Relaxed structures: Fm-3m PrH2(110) on P63mc GaN(11-20)

4 cells of PrH2(110) on 3 of GaN(11-20), with [001] along [1-100]; the film is strained by −0.5% and −0.8% in the plane and +0.4% along its normal. The learned potential PET-MAD placed the film on the substrate, for up to three pairs of terminations. DFT then relaxed up to 6 Å on each side of the interface, with the rest of the substrate held and the rest of the film rigid, and the same atoms of each slab alone.

The interface (72 Ga, 48 H, 72 N and 24 Pr atoms), relaxed in r2SCAN+rVV10:
216
Lattice="0 5.512 0 -15.5482 0 0 0 0 43.2" pbc="T T F"
N -12.298 0.934 6.999
N -7.115 0.934 6.999
N -1.933 0.934 6.999
N -14.89 4.575 7
N -9.708 4.575 7
N -4.525 4.575 7
Ga -10.491 0.725 7.228
Ga -5.309 0.725 7.228
Ga -0.126 0.725 7.228
Ga -13.083 4.783 7.226
Ga -7.901 4.783 7.226
Ga -2.718 4.783 7.226
Ga -12.957 1.857 8.548
Ga -7.774 1.857 8.548
Ga -2.591 1.857 8.548
Ga -10.367 3.653 8.547
Ga -5.184 3.653 8.547
Ga -0.002 3.653 8.547
N -14.906 1.835 8.586
N -9.723 1.835 8.586
N -4.54 1.835 8.586
N -12.315 3.675 8.586
N -7.133 3.675 8.586
N -1.95 3.675 8.586
N -12.325 0.927 10.176
Ga -10.371 0.911 10.204
N -7.143 0.927 10.176
Ga -5.188 0.911 10.204
N -1.96 0.927 10.176
Ga -0.005 0.911 10.204
N -14.917 4.583 10.176
Ga -12.962 4.6 10.203
N -9.734 4.583 10.176
Ga -7.779 4.6 10.203
N -4.551 4.583 10.176
Ga -2.597 4.6 10.203
N -14.909 1.837 11.771
Ga -12.957 1.837 11.771
N -9.727 1.837 11.771
Ga -7.774 1.837 11.771
N -4.544 1.837 11.771
Ga -2.592 1.837 11.771
N -12.318 3.675 11.771
Ga -10.366 3.675 11.771
N -7.135 3.675 11.771
Ga -5.183 3.675 11.771
N -1.953 3.675 11.771
Ga 0 3.675 11.771
N -12.318 0.919 13.362
Ga -10.366 0.919 13.362
N -7.135 0.919 13.362
Ga -5.183 0.919 13.362
N -1.953 0.919 13.362
Ga 0 0.919 13.362
N -14.909 4.593 13.362
Ga -12.957 4.593 13.362
N -9.727 4.593 13.362
Ga -7.774 4.593 13.362
N -4.544 4.593 13.362
Ga -2.592 4.593 13.362
N -14.909 1.837 14.953
Ga -12.957 1.837 14.953
N -9.727 1.837 14.953
Ga -7.774 1.837 14.953
N -4.544 1.837 14.953
Ga -2.592 1.837 14.953
N -12.318 3.675 14.953
Ga -10.366 3.675 14.953
N -7.135 3.675 14.953
Ga -5.183 3.675 14.953
N -1.953 3.675 14.953
Ga 0 3.675 14.953
N -12.318 0.919 16.544
Ga -10.366 0.919 16.544
N -7.135 0.919 16.544
Ga -5.183 0.919 16.544
N -1.953 0.919 16.544
Ga 0 0.919 16.544
N -14.909 4.593 16.544
Ga -12.957 4.593 16.544
N -9.727 4.593 16.544
Ga -7.774 4.593 16.544
N -4.544 4.593 16.544
Ga -2.592 4.593 16.544
N -14.909 1.837 18.135
Ga -12.957 1.837 18.135
N -9.727 1.837 18.135
Ga -7.774 1.837 18.135
N -4.544 1.837 18.135
Ga -2.592 1.837 18.135
N -12.318 3.675 18.135
Ga -10.366 3.675 18.135
N -7.135 3.675 18.135
Ga -5.183 3.675 18.135
N -1.953 3.675 18.135
Ga 0 3.675 18.135
Ga -15.542 0.909 19.717
N -12.324 0.916 19.732
Ga -10.374 0.906 19.725
N -7.134 0.925 19.714
Ga -5.182 0.92 19.714
N -1.946 0.929 19.732
N -14.907 4.587 19.714
Ga -12.955 4.592 19.715
N -9.719 4.583 19.731
Ga -7.767 4.603 19.718
N -4.548 4.596 19.732
Ga -2.599 4.605 19.726
N -14.903 1.812 21.31
N -9.733 1.798 21.325
N -4.534 1.848 21.275
Ga -7.783 1.866 21.277
Ga -2.593 1.873 21.304
Ga -10.367 3.639 21.303
Ga -0.008 3.646 21.276
N -12.308 3.663 21.276
N -7.128 3.7 21.311
N -1.958 3.713 21.328
Ga -12.943 1.83 21.355
Ga -5.168 3.682 21.354
Ga -10.374 0.841 22.937
Ga -15.544 0.858 22.878
Ga -5.165 0.913 22.855
N -7.107 0.972 22.855
N -1.958 0.995 22.947
N -14.883 4.54 22.855
N -9.733 4.518 22.947
Ga -12.939 4.599 22.855
Ga -7.77 4.655 22.878
Ga -2.601 4.672 22.937
N -12.322 0.923 22.968
N -4.549 4.588 22.968
Ga -7.722 2.092 24.3
Ga -15.496 3.42 24.3
N -4.559 1.873 24.372
Ga -2.686 2.154 24.367
Ga -10.46 3.358 24.367
N -12.333 3.639 24.372
N -15.01 1.63 24.543
N -9.582 1.673 24.504
N -1.808 3.84 24.503
N -7.236 3.882 24.543
Ga -13.032 1.858 24.707
Ga -5.258 3.653 24.706
H -6.98 1.5 25.794
H -14.754 4.011 25.794
H -2.523 1.618 26.039
H -10.297 3.894 26.039
Pr -0.828 0.088 26.146
Pr -8.603 5.425 26.146
Pr -4.659 0.486 26.343
Pr -12.432 5.027 26.344
H -10.584 0.63 26.945
H -2.81 4.885 26.948
H -14.459 0.3 27.414
H -6.685 5.212 27.414
H -8.526 1.37 28.081
H -0.957 1.431 28.133
H -8.731 4.082 28.133
H -0.752 4.142 28.081
Pr -14.418 2.575 28.233
Pr -6.644 2.938 28.233
H -12.504 1.244 28.3
Pr -10.593 2.548 28.256
Pr -2.819 2.965 28.255
H -4.73 4.269 28.3
H -4.75 1.542 28.38
H -12.524 3.971 28.38
H -6.705 1.44 30.124
H -2.783 1.437 30.143
H -14.479 4.072 30.124
H -10.557 4.075 30.143
Pr -0.871 0.01 30.218
H -14.449 1.35 30.176
H -10.573 1.339 30.22
H -6.675 4.163 30.176
H -2.799 4.174 30.219
Pr -8.646 5.502 30.218
Pr -4.724 0.053 30.271
Pr -12.498 5.459 30.271
H -12.521 1.337 32.142
H -8.634 1.337 32.142
H -4.747 1.337 32.142
H -0.86 1.337 32.142
Pr -14.462 2.756 32.132
Pr -10.575 2.756 32.132
Pr -6.688 2.756 32.132
Pr -2.801 2.756 32.132
H -12.524 4.175 32.142
H -8.636 4.175 32.142
H -4.749 4.175 32.142
H -0.862 4.175 32.142
Pr -12.521 0 34.188
Pr -8.634 0 34.188
Pr -4.747 0 34.188
Pr -0.86 0 34.188
H -14.469 1.398 34.156
H -10.582 1.398 34.156
H -6.695 1.398 34.156
H -2.808 1.398 34.156
H -14.466 4.116 34.159
H -10.579 4.116 34.159
H -6.692 4.116 34.159
H -2.805 4.116 34.159
Pr -14.459 2.76 35.992
Pr -10.572 2.76 35.992
Pr -6.685 2.76 35.992
Pr -2.798 2.76 35.992
H -12.518 1.418 36.238
H -8.631 1.418 36.238
H -4.744 1.418 36.238
H -0.857 1.418 36.238
H -12.521 4.092 36.227
H -8.634 4.092 36.227
H -4.747 4.092 36.227
H -0.86 4.092 36.227

The strained slab of Fm-3m PrH2(110) alone (48 H and 24 Pr atoms), relaxed in r2SCAN+rVV10:
72
Lattice="0 5.512 0 -15.5482 0 0 0 0 24" pbc="T T F"
H -14.538 1.33 7.083
H -10.65 1.33 7.083
H -6.763 1.33 7.083
H -2.876 1.33 7.083
H -14.538 4.173 7.082
H -10.65 4.173 7.083
H -6.763 4.173 7.082
H -2.876 4.173 7.083
Pr -12.594 5.508 7.302
Pr -8.707 5.508 7.302
Pr -4.82 5.508 7.302
Pr -0.933 5.508 7.302
H -12.594 1.385 9.072
H -8.707 1.385 9.072
H -4.82 1.385 9.072
H -0.933 1.385 9.072
Pr -14.538 2.751 9.054
Pr -10.651 2.751 9.054
Pr -6.764 2.751 9.054
Pr -2.876 2.751 9.054
H -12.594 4.118 9.072
H -8.707 4.118 9.072
H -4.82 4.118 9.072
H -0.933 4.118 9.072
H -14.537 1.397 11.059
H -10.65 1.397 11.06
H -6.763 1.397 11.06
H -2.876 1.397 11.06
H -14.537 4.105 11.06
H -10.65 4.105 11.06
H -6.763 4.105 11.06
H -2.876 4.105 11.06
Pr -12.594 5.507 11.055
Pr -8.706 5.507 11.055
Pr -4.819 5.507 11.055
Pr -0.932 5.507 11.055
H -12.595 1.332 13.013
H -8.708 1.332 13.013
H -4.82 1.332 13.013
H -0.933 1.332 13.013
Pr -14.535 2.751 13.003
Pr -10.648 2.751 13.003
Pr -6.761 2.751 13.003
Pr -2.874 2.751 13.003
H -12.597 4.17 13.013
H -8.71 4.17 13.013
H -4.823 4.17 13.013
H -0.936 4.17 13.013
H -14.542 1.392 15.027
H -10.655 1.392 15.027
H -6.768 1.392 15.027
H -2.881 1.392 15.027
H -14.54 4.111 15.029
H -10.652 4.111 15.029
H -6.766 4.111 15.029
H -2.878 4.111 15.029
Pr -12.594 5.507 15.059
Pr -8.707 5.507 15.059
Pr -4.82 5.507 15.059
Pr -0.933 5.507 15.059
Pr -14.532 2.754 16.862
Pr -10.645 2.754 16.862
Pr -6.758 2.754 16.862
Pr -2.871 2.754 16.862
H -12.591 1.412 17.109
H -8.704 1.412 17.109
H -4.817 1.412 17.109
H -0.93 1.412 17.109
H -12.594 4.087 17.098
H -8.707 4.087 17.098
H -4.82 4.087 17.098
H -0.933 4.087 17.098
